Relaxed surfaces of RuHf7O16 (P1)

Miller indices refer to the conventional cell with roughly a = 7.1 Å, b = 7.3 Å, c = 7.3 Å, alpha = 87.6°, beta = 119.2°, gamma = 60.8°. A slab's termination, or an adsorbate's site, needn't be the most stable one. Unless it was free, the lattice is the bulk crystal's, which may come from another functional.

A (010) slab (28 Hf, 64 O and 4 Ru atoms), relaxed in r2SCAN with the first 42 atoms held:
96
Lattice="7.2631 0 0 0.4131 12.2602 0 0 0 26.2454" pbc="T T F"
O 0.199 5.262 11.041
O 4.037 11.392 11.041
O 3.644 4.852 11.196
O 7.482 10.982 11.196
Hf 2.068 6.047 11.592
Hf 5.906 12.177 11.592
O 7.246 1.151 11.675
Hf 0.173 3.135 11.716
O 3.821 7.282 11.675
Hf 4.011 9.265 11.716
Hf 5.398 5.874 11.762
Hf 1.973 12.004 11.762
Hf 3.559 2.977 11.907
Hf 7.397 9.107 11.907
O 5.603 3.841 12.359
O 2.178 9.971 12.359
O 2.694 1.178 12.706
O 1.739 4.086 12.738
O 6.532 7.308 12.706
O 5.577 10.217 12.738
O 5.384 0.676 13.507
O 1.959 6.806 13.507
O 4.673 5.679 13.824
O 1.248 11.809 13.824
O 7.154 2.779 14.08
O 3.7 3.067 14.052
O 3.729 8.909 14.08
O 7.538 9.197 14.052
Ru 3.676 1.051 14.449
Ru 0.251 7.181 14.449
Hf 5.537 3.98 14.642
Hf 2.112 10.11 14.642
O 7.327 5.279 14.675
O 3.902 11.409 14.675
Hf 1.704 3.751 14.824
Hf 5.542 9.881 14.824
Hf 7.017 0.856 14.934
Hf 3.592 6.986 14.934
O 1.875 1.683 15.351
O 5.713 7.813 15.351
O 2.875 5.129 15.74
O 6.713 11.259 15.74
O 5.606 4.998 7.596
O 2.181 11.128 7.596
O 1.179 3.82 7.896
O 5.017 9.95 7.896
O 7.282 1.214 8.043
O 3.857 7.344 8.043
O 3.585 0.996 8.127
O 7.423 7.126 8.127
Ru 4.02 5.349 8.452
Ru 0.595 11.479 8.452
Hf 1.919 2.155 8.666
O 3.84 3.409 8.666
Hf 5.758 8.285 8.666
O 0.415 9.539 8.666
Hf 5.382 1.878 8.882
Hf 7.324 5.136 8.859
Hf 1.957 8.008 8.882
Hf 3.899 11.266 8.859
O 2.16 5.951 9.36
O 5.999 12.082 9.36
O 1.676 0.136 9.758
O 6.586 3.281 9.78
O 5.515 6.266 9.758
O 3.161 9.411 9.78
O 1.952 2.732 10.59
O 5.79 8.862 10.59
O 4.688 1.711 10.821
O 1.263 7.841 10.821
O 5.2 1.927 15.738
O 1.775 8.057 15.738
O 5.433 4.558 16.569
O 2.008 10.688 16.569
O 0.977 3.582 16.864
O 4.815 9.712 16.864
O 7.16 1.018 17.015
O 3.734 7.148 17.015
O 3.434 0.579 17.22
O 7.273 6.709 17.22
Hf 1.824 1.688 17.49
Hf 5.662 7.818 17.49
Hf 3.629 5.059 17.731
Hf 7.467 11.189 17.731
Hf 5.185 1.662 17.76
Hf 1.76 7.792 17.76
Hf 6.942 4.756 17.913
Hf 3.517 10.886 17.913
O 3.42 3.002 18.073
O 7.258 9.132 18.073
O 1.969 5.862 18.552
O 5.807 11.992 18.552
O 6.241 3.081 18.748
O 5.264 5.995 18.659
O 2.816 9.211 18.748
O 1.839 12.125 18.659

A (010) slab (28 Hf, 64 O and 4 Ru atoms), relaxed in r2SCAN with the first 42 atoms held:
96
Lattice="7.2631 0 0 0.4131 12.2602 0 0 0 26.1914" pbc="T T F"
O 3.629 0.933 11.025
O 0.174 1.22 10.996
O 7.467 7.063 11.025
O 4.013 7.351 10.996
Ru 3.989 5.334 11.393
Ru 0.564 11.465 11.393
Hf 2.012 2.134 11.586
O 3.802 3.432 11.62
Hf 5.85 8.264 11.586
O 0.377 9.562 11.62
Hf 5.442 1.904 11.769
Hf 2.017 8.034 11.769
Hf 7.329 5.139 11.879
Hf 3.904 11.27 11.879
O 2.188 5.967 12.296
O 6.026 12.097 12.296
O 1.665 0.024 12.634
O 5.503 6.154 12.634
O 6.613 3.282 12.684
O 3.188 9.412 12.684
O 1.937 2.732 13.507
O 5.775 8.862 13.507
O 4.646 1.707 13.726
O 1.221 7.838 13.726
O 0.199 5.262 13.993
O 4.037 11.392 13.993
O 3.644 4.852 14.148
O 7.482 10.982 14.148
Hf 2.068 6.047 14.544
Hf 5.906 12.177 14.544
O 7.246 1.151 14.627
O 3.821 7.282 14.627
Hf 0.173 3.135 14.667
Hf 5.398 5.874 14.713
Hf 4.011 9.265 14.667
Hf 1.973 12.004 14.713
Hf 3.559 2.977 14.858
Hf 7.397 9.107 14.858
O 5.603 3.841 15.311
O 2.178 9.971 15.311
O 2.694 1.178 15.657
O 6.532 7.308 15.657
O 5.574 0.881 7.623
O 2.149 7.012 7.623
O 5.005 5.95 7.785
O 1.58 12.081 7.785
O 7.352 3.089 7.949
O 3.927 9.219 7.949
O 3.767 3.361 8.054
O 0.342 9.491 8.054
Hf 5.719 4.288 8.542
Hf 2.294 10.419 8.542
Hf 7.235 1.117 8.673
O 0.287 5.438 8.708
Hf 3.81 7.247 8.673
O 4.125 11.568 8.708
Hf 4.003 1.361 8.753
Hf 1.823 3.984 8.787
Hf 0.578 7.491 8.753
Hf 5.661 10.115 8.787
O 2.017 1.989 9.323
O 5.855 8.119 9.323
O 3.025 5.45 9.717
O 6.863 11.58 9.717
O 5.505 2.315 9.755
O 2.08 8.445 9.755
O 5.682 4.93 10.494
O 2.257 11.06 10.494
O 1.171 3.844 10.78
O 5.009 9.974 10.78
O 1.779 4.16 15.685
O 5.617 10.291 15.685
O 5.239 0.709 16.504
O 1.814 6.839 16.504
O 7.283 2.731 16.775
O 4.708 5.693 16.795
O 3.858 8.861 16.775
O 1.283 11.823 16.795
O 3.692 3.053 17.014
O 7.53 9.183 17.014
Hf 5.666 3.864 17.45
Hf 2.241 9.994 17.45
Ru 3.448 1.071 17.462
Ru 7.286 7.201 17.463
Hf 1.733 3.822 17.692
Hf 5.571 9.952 17.692
Hf 6.847 0.832 17.836
Hf 3.422 6.962 17.837
O 7.24 5.128 17.866
O 3.814 11.258 17.866
O 1.854 1.799 18.362
O 5.692 7.929 18.362
O 2.734 5.253 18.629
O 6.572 11.383 18.629
O 5.759 2.317 18.74
O 2.334 8.447 18.74

A (10-1) slab (14 Hf, 32 O and 2 Ru atoms, net moment 1.1 μB), relaxed in r2SCAN with the first 21 atoms held:
48
Lattice="7.2631 0 0 -3.5254 6.2845 0 0 0 26.1048" pbc="T T F"
O 1.534 0.977 10.478
Hf 2.329 2.79 11.241
Hf -3.079 5.806 11.358
O 6.087 0.885 11.522
Hf -1.101 2.897 11.514
Hf 0.798 5.942 11.566
O -1.034 5.12 12.051
O 2.364 4.685 12.175
O 3.5 1.51 12.289
O 0.689 2.484 12.745
O 5.298 3.18 13.378
O -2.994 5.934 13.36
O 0.825 5.962 13.797
Hf -1.239 5.093 14.171
Hf 4.217 1.734 14.301
Hf 2.693 5.205 14.385
O 2.585 3.151 14.549
Ru 0.876 2.141 14.63
O 2.391 0.715 15.049
O 6.338 1.093 14.969
O -0.106 3.77 15.264
O 3.879 1.211 7.299
O 1.486 4.965 7.543
O 0.596 1.664 7.723
Hf 5.5 0.517 8.238
O -1.283 4.981 8.308
Hf 0.438 3.582 8.434
Hf 2.333 0.816 8.454
Ru 4.362 3.943 8.908
O 5.81 2.536 9.13
O 2.595 2.891 9.161
O 3.39 5.619 9.339
O 4.108 0.3 9.676
O 0.517 3.816 10.476
O 4.305 3.707 10.865
O 4.459 4.731 15.521
O 4.331 2.065 16.286
O 1.838 5.415 16.294
O 0.891 1.958 16.618
Hf 0.671 3.988 17.226
Hf 6.081 0.973 17.277
Hf 2.864 1.197 17.342
O -0.868 5.409 17.349
Hf 4.532 4.26 17.452
O -1.079 3.003 17.961
O 2.621 3.27 17.965
O 3.871 6.009 18.122
O 4.466 0.758 18.426

A (110) slab (28 Hf, 64 O and 4 Ru atoms), relaxed in r2SCAN with the first 40 atoms held:
96
Lattice="7.2058 0 0 0.3089 12.7148 0 0 0 25.8704" pbc="T T F"
O 2.62 1.461 10.714
O 6.377 7.818 10.714
O 6.483 2.169 10.855
O 3.034 8.526 10.855
O 4.385 3.459 11.423
O 0.936 9.817 11.423
Hf 4.603 1.321 11.467
Hf 2.676 4.599 11.533
Hf 1.154 7.678 11.467
Hf 6.433 10.957 11.533
Hf 0.902 1.06 11.685
Ru 6.286 4.02 11.724
Hf 4.659 7.418 11.685
Ru 2.837 10.378 11.724
O 1.065 3.393 12.136
O 4.822 9.75 12.136
O 6.202 0.121 12.532
O 5.896 5.756 12.46
O 2.753 6.478 12.532
O 2.447 12.113 12.46
O 3.866 1.489 13.338
O 0.417 7.846 13.338
O 6.241 3.326 13.584
O 2.792 9.683 13.584
O 2.928 4.08 13.729
O 6.686 10.438 13.729
O 0.917 1.251 13.767
O 4.675 7.608 13.767
Hf 1.069 3.271 14.354
Hf 4.827 9.628 14.354
Hf 2.673 0.172 14.499
O 0.914 5.41 14.457
Hf 6.431 6.529 14.499
O 4.672 11.767 14.457
Hf 2.932 6.15 14.564
Hf 6.69 12.507 14.564
Hf 4.503 3.05 14.661
Hf 1.054 9.407 14.661
O 4.795 5.297 15.02
O 1.346 11.655 15.02
O 0.252 4.003 7.645
O 4.01 10.36 7.645
O 2.742 5.986 7.765
O 6.5 12.343 7.765
O 2.72 0.171 8.036
O 4.486 3.674 8.049
O 6.477 6.528 8.036
O 1.038 10.032 8.049
Hf 4.55 5.752 8.499
Hf 1.102 12.109 8.499
O 0.774 1.572 8.637
O 4.531 7.929 8.637
Hf 6.311 2.798 8.691
Hf 1.035 5.53 8.679
Hf 2.862 9.156 8.691
Hf 4.793 11.887 8.679
Hf 2.824 2.182 8.755
Hf 6.581 8.539 8.755
O 4.681 1.42 9.212
O 1.232 7.778 9.212
O 2.218 3.917 9.638
O 5.975 10.275 9.638
O 6.328 4.497 9.905
O 2.88 10.855 9.905
O 4.041 5.922 10.443
O 0.593 12.28 10.443
O 1.12 5.796 10.803
O 4.877 12.154 10.803
O 2.619 2.08 15.434
O 6.376 8.438 15.434
O 5.756 1.471 15.492
O 2.308 7.829 15.492
O 0.313 3.438 16.233
O 4.07 9.795 16.233
O 2.728 5.358 16.63
O 6.485 11.716 16.63
O 4.579 3.34 16.655
O 6.619 6.122 16.658
O 1.13 9.697 16.655
O 3.17 12.48 16.658
Hf 4.83 5.255 17.208
Hf 1.382 11.613 17.208
Hf 6.098 2.145 17.428
Hf 2.649 8.503 17.428
Hf 0.991 4.767 17.539
Hf 4.749 11.125 17.539
O 0.614 0.914 17.696
Ru 2.636 1.592 17.697
O 4.371 7.271 17.696
Ru 6.393 7.95 17.697
O 4.574 1.051 18.18
O 1.126 7.408 18.18
O 2.03 3.289 18.401
O 6.25 4.13 18.36
O 5.788 9.646 18.401
O 2.802 10.487 18.36
